Relaxed structures: P-4m2 AlInAs2(001) [zincblende (100)] on Pnnm FeAs2(101)

2 cells of AlInAs2(001) on 1 of FeAs2(101), with [110] along [010]; the film is strained by +2.0% and +1.7% in the plane and −2.1% along its normal. The learned potential PET-MAD placed the film on the substrate, for up to three pairs of terminations. DFT then relaxed up to 6 Å on each side of the interface, with the rest of the substrate held and the rest of the film rigid, and the same atoms of each slab alone.

The interface (8 Al, 52 As, 18 Fe and 8 In atoms), relaxed in r2SCAN+rVV10:
86
Lattice="5.9521 0 0 0 5.9724 0 0 0 57.6" pbc="T T F"
As 0.867 1.219 7.172
As 2.109 4.206 7.166
Fe 2.918 2.101 7.596
Fe 0.061 5.087 7.594
As 5.118 2.955 7.743
As 3.812 5.944 7.742
As 2.159 2.828 9.609
As 0.819 5.809 9.61
Fe 2.988 0.652 10.043
Fe 5.941 3.637 10.045
As 5.124 1.507 10.447
As 3.806 4.496 10.448
As 2.158 1.445 12.085
As 0.818 4.431 12.085
Fe 0 2.266 12.533
Fe 2.976 5.252 12.533
As 5.134 0.1 12.982
As 3.794 3.087 12.982
As 2.158 0.072 14.598
As 0.818 3.058 14.598
Fe 0 0.893 15.046
Fe 2.976 3.879 15.046
As 3.794 1.714 15.495
As 5.134 4.7 15.495
As 0.818 1.685 17.11
As 2.158 4.671 17.11
Fe 2.976 2.506 17.559
Fe 0 5.492 17.559
As 3.794 0.341 18.008
As 5.134 3.327 18.008
As 0.818 0.312 19.623
As 2.158 3.298 19.623
Fe 2.976 1.133 20.072
Fe 0 4.119 20.072
As 5.134 1.954 20.52
As 3.794 4.94 20.52
As 2.158 1.925 22.136
As 0.818 4.911 22.136
Fe 0 2.746 22.585
Fe 2.976 5.732 22.585
As 5.134 0.581 23.033
As 3.794 3.567 23.033
As 0.825 3.534 24.642
As 2.154 0.535 24.659
Fe 0.009 1.376 25.118
Fe 2.964 4.362 25.084
As 3.778 2.176 25.548
As 5.133 5.189 25.498
As 0.848 2.1 27.227
As 2.142 5.1 27.216
Fe 3.019 3.007 27.548
Fe 5.944 5.942 27.602
As 5.107 3.822 27.876
As 3.799 0.738 27.998
In 2.231 1.735 29.815
As 0.234 0.205 30.059
As 3.732 3.79 30.16
Al 4.927 1.891 31.42
Al 1.892 4.922 31.462
As 3.408 0.43 32.808
As 0.452 3.369 32.799
In 1.932 1.902 34.382
In 4.908 4.889 34.382
As 0.444 0.409 35.95
As 3.42 3.396 35.95
Al 4.908 1.902 37.27
Al 1.932 4.889 37.27
As 3.42 0.409 38.59
As 0.444 3.396 38.59
In 1.932 1.902 40.158
In 4.908 4.889 40.158
As 0.444 0.409 41.725
As 3.42 3.396 41.725
Al 4.908 1.902 43.046
Al 1.932 4.889 43.046
As 3.42 0.409 44.366
As 0.444 3.396 44.366
In 1.932 1.902 45.934
In 4.908 4.889 45.934
As 0.436 0.399 47.498
As 3.432 3.405 47.502
Al 4.91 1.899 48.844
Al 1.931 4.887 48.846
As 3.161 0.671 50.243
As 0.699 3.139 50.246
In 4.895 4.881 50.415

The strained slab of P-4m2 AlInAs2(001) [zincblende (100)] alone (8 Al, 16 As and 8 In atoms), relaxed in r2SCAN+rVV10:
32
Lattice="5.9521 0 0 0 5.9724 0 0 0 33.6" pbc="T T F"
In 1.938 1.916 6.455
As 0.198 0.172 6.716
As 3.678 3.66 6.717
Al 4.914 1.917 8.123
Al 1.939 4.903 8.121
As 3.419 0.43 9.463
As 0.456 3.405 9.463
In 1.937 1.916 11.03
In 4.913 4.902 11.03
As 0.449 0.423 12.597
As 3.425 3.409 12.597
Al 4.913 1.916 13.918
Al 1.937 4.902 13.918
As 3.425 0.423 15.238
As 0.449 3.409 15.238
In 1.937 1.916 16.806
In 4.913 4.902 16.806
As 0.449 0.423 18.373
As 3.425 3.409 18.373
Al 4.913 1.916 19.694
Al 1.937 4.902 19.694
As 3.425 0.423 21.014
As 0.449 3.409 21.014
In 1.937 1.916 22.582
In 4.913 4.902 22.582
As 0.441 0.412 24.146
As 3.437 3.419 24.15
Al 4.915 1.913 25.492
Al 1.937 4.901 25.494
As 3.166 0.684 26.891
As 0.705 3.153 26.894
In 4.901 4.895 27.063
